Relaxed point defects in MgCdSi2As4 (I-4)

Each is one defect in a periodic cell, named by the atoms that it adds and removes. Nearby atoms may have rearranged, and its site needn't be the most stable one. Unless it was free, the lattice is the bulk crystal's, which may come from another functional.

K in place of one Cd atom (As24Cd5KMg6Si12, charge -1), loosely relaxed in r2SCAN:
48
Lattice="-8.8696 2.9565 -5.4115 -2.9565 8.8696 5.4115 2.9565 8.8696 -5.4115" pbc="T T T"
Cd -5.918 8.895 -8.132
As -7.434 13.096 -6.776
As -7.445 7.244 -6.701
As -4.447 10.601 -6.737
Si -5.856 5.967 -5.499
Mg -3.014 8.89 -5.396
Si -5.966 11.867 -5.436
Si -0.069 11.886 -5.351
As -6.522 3.808 -4.785
As -4.627 13.374 -4.169
As -1.304 10.325 -4.061
As -7.159 10.364 -4.069
As -7.164 16.281 -4.13
As -4.686 7.429 -4.031
As 1.185 7.419 -4.044
K -8.412 5.595 -3.279
Si -5.84 14.859 -2.81
Si -5.85 2.882 -2.722
Cd -2.978 5.918 -2.683
Si -5.915 8.937 -2.655
Cd -8.858 11.885 -2.696
Cd -2.977 11.89 -2.716
Si -0.037 14.809 -2.714
Si -0.054 8.882 -2.646
Cd -2.846 17.701 -2.513
As -7.384 7.687 -1.373
As -10.368 10.139 -1.357
As -7.285 13.644 -1.432
As -4.501 4.223 -1.328
As -1.527 7.64 -1.282
As -4.467 10.223 -1.295
As -1.491 13.577 -1.305
As -4.471 16.052 -1.277
As -1.44 1.781 -1.193
Mg -5.912 6.027 -0.047
Si -8.829 8.899 -0.009
Si -2.99 8.946 0.037
Mg -6.079 11.848 0.045
Mg 0.01 11.847 -0.047
Si -3.01 14.77 0.04
Mg -0.049 17.666 -0.014
Mg -0.09 5.951 0.106
As -1.805 4.47 1.409
As -4.232 7.429 1.363
As -1.705 10.435 1.362
As -4.269 13.259 1.354
As -7.512 10.198 1.472
Si -2.978 11.863 2.749

K in place of one Cd atom (As24Cd5KMg6Si12, charge +1), loosely relaxed in r2SCAN:
48
Lattice="-8.8696 2.9565 -5.4115 -2.9565 8.8696 5.4115 2.9565 8.8696 -5.4115" pbc="T T T"
Cd -6.024 8.812 -8.076
Si -3.092 11.818 -7.731
As -7.335 13.022 -6.861
As -7.477 7.075 -6.645
As -4.541 10.437 -6.556
Si -5.864 5.856 -5.423
Si -6.083 11.748 -5.356
Si -0.018 11.792 -5.387
Si -6.127 17.824 -5.382
Mg -3.03 8.73 -5.302
Mg -2.956 14.757 -5.162
As -6.846 3.852 -4.39
As 1.229 7.369 -4.095
As -1.258 10.231 -4.137
As -4.774 13.281 -4.116
As -7.279 16.246 -4.089
As -7.275 10.253 -3.956
As -4.796 7.353 -3.907
Cd -2.865 11.895 -2.868
Si -5.938 14.813 -2.775
Cd -2.976 5.89 -2.671
Si 0.006 8.831 -2.709
Cd -8.896 11.905 -2.694
K -8.038 6.09 -2.563
Si -5.897 8.988 -2.513
As -1.592 1.729 -1.515
As -10.442 10.129 -1.438
As -4.261 10.24 -1.38
As -1.478 13.57 -1.405
As -4.481 16.108 -1.439
As -1.431 7.577 -1.331
As -7.297 13.553 -1.339
As -4.499 4.263 -1.192
As -6.943 8.199 -0.496
Mg 0.044 11.805 -0.207
Mg -0.212 17.679 -0.166
Si -2.984 14.816 -0.085
Si -2.864 8.903 -0.041
Mg -5.834 11.807 -0.022
Mg -0.11 5.83 0.09
As -8.095 10.856 1.121
As -4.075 7.366 1.27
As -1.636 10.438 1.275
As -4.221 13.331 1.301
As -1.69 4.277 1.449
Cd -5.925 8.827 2.429
Si -2.931 5.851 2.61
Si -2.956 11.838 2.635

K in place of one Cd atom (As24Cd5KMg6Si12, atomic moments summing to 0.5 μB), relaxed in r2SCAN:
48
Lattice="-8.8696 2.9565 -5.4115 -2.9565 8.8696 5.4115 2.9565 8.8696 -5.4115" pbc="T T T"
Cd -5.944 8.848 -8.099
Si -2.951 11.749 -7.997
As -7.407 13.089 -6.79
As -4.487 10.553 -6.681
As -7.433 7.166 -6.647
Si -5.791 5.919 -5.482
Mg -3.02 8.858 -5.352
Si -5.988 11.86 -5.405
Si -0.066 11.867 -5.324
As -6.568 3.772 -4.678
As -7.173 10.342 -4.053
As -4.638 13.354 -4.148
As -7.194 16.26 -4.112
As -4.692 7.393 -3.99
As 1.186 7.392 -4.011
As -1.299 10.304 -4.05
K -8.428 5.64 -3.325
Si -5.854 14.84 -2.801
Cd -8.869 11.869 -2.703
Cd -2.963 11.885 -2.722
Si -0.089 14.815 -2.723
Cd -2.971 5.911 -2.64
Si -5.932 8.921 -2.64
Si -0.047 8.873 -2.632
Cd -2.91 17.77 -2.584
As -10.397 10.122 -1.385
As -7.261 13.581 -1.416
As -4.497 4.217 -1.28
As -1.503 7.622 -1.261
As -7.401 7.68 -1.348
As -4.429 10.181 -1.321
As -1.505 13.575 -1.3
As -4.488 16.076 -1.305
As -1.456 1.774 -1.222
Mg 0.011 11.832 -0.078
Mg -0.111 17.6 -0.056
Mg -5.94 6.016 -0.023
Si -8.896 8.87 -0.032
Si -2.976 8.922 0.04
Mg -5.927 11.837 0.017
Si -3.012 14.791 0.031
Mg -0.084 5.926 0.119
As -1.832 4.488 1.414
As -4.269 7.447 1.354
As -7.634 10.334 1.37
As -1.696 10.426 1.351
As -4.249 13.287 1.38
Si -2.959 11.848 2.743
